Crystal record: CaRhSn (P4/nmm)

This crystal was derived from SrRhSn (P4/nmm; itself a constructed crystal) by replacing Sr by Ca.

Our DFT code relaxed the cell in r2SCAN, with our DFT code's soft PAW datasets, plane waves to 500 eV, Gaussian smearing of 0.1 eV. A copy was also relaxed with the hybrid HSE06 (our DFT code), PBEsol (our DFT code) and the machine-learned potential MACE-MPA-0.

Computing times, on virtual CPUs of a shared Intel Xeon server
Method | k-points | One run
r2SCAN (our DFT code) | 9×9×5 | 2.2 min on 1 CPU
r2SCAN (VASP) | 9×9×5 | not given
PBEsol (our DFT code) | 9×9×5 | 87 s on 1 CPU
v2-sregTM (VASP) | 9×9×5 | not given
r2SCAN (our DFT code, second run) | 9×9×5 | 89 s on 1 CPU
HSE12s (our DFT code) | 7×7×4 | 3.1 min on 4 CPUs
HSE06 (our DFT code) | 7×7×4 | 2 min on 4 CPUs
MACE-MPA-0 | n/a | under 1 s on 1 CPU
PBEsol+DMFT (w2dynamics) | 8×8×6 | not given
One run is the wall time to compute the 6-atom cell from scratch, at fixed geometry with those k-points, plus any analysis of its bands, orbitals and charges, which differs between methods. DMFT's k-points and times are for primitive cells, which can have fewer atoms, and one run covers its bands and all the iterations of its loop.

HSE06 tends to make a metal's bands too wide and its moments too large, so a GGA is often nearer to measurement. The density of states is a broadened average over interpolated bands, and can be 20% or more from the value at the Fermi level itself.

Formation energy (eV/atom): r2SCAN gives −0.734, HSE06 gives −0.789, PBEsol gives −0.691, MACE-MPA-0 gives −0.683
Volume per atom (Å³): r2SCAN gives 23.22, HSE06 gives 23.20, PBEsol gives 22.59, MACE-MPA-0 gives 23.94
Bulk modulus (GPa): PBEsol gives 65, MACE-MPA-0 gives 43
Density of states at E_F (states/eV per atom): r2SCAN gives 0.63, HSE06 gives 0.43, PBEsol gives 0.62
Shear modulus (GPa): PBEsol gives 30, MACE-MPA-0 gives 22
Debye temperature from elasticity (K): PBEsol gives 255, MACE-MPA-0 gives 219

It has no band gap in r2SCAN. It has none in HSE12s or HSE06 either. Dynamical mean-field theory (PBEsol+DMFT in w2dynamics; U = 4.5 eV and J = 0.67 eV on Rh d) describes the paramagnet at 600 K. Such results depend on U and J. The paramagnet is a Fermi liquid. It has a mass enhancement of 1.1 and no large unscreened d moment.

At 0 K, r2SCAN finds no imaginary vibration at the zone centre.

The crystal is tetragonal (P4/nmm). Its primitive cell in JSON:
{"lattice_angstrom": [[-3.1434, 0.0, -3.1434], [3.1434, 0.0, -3.1434], [0.0, -7.0491, 0.0]], "species": ["Ca", "Ca", "Rh", "Rh", "Sn", "Sn"], "fractional": [[0.5, 0.0, 0.6914], [0.0, 0.5, 0.3086], [0.0, 0.0, 0.0], [0.5, 0.5, 0.0], [0.5, 0.0, 0.2103], [0.0, 0.5, 0.7897]]}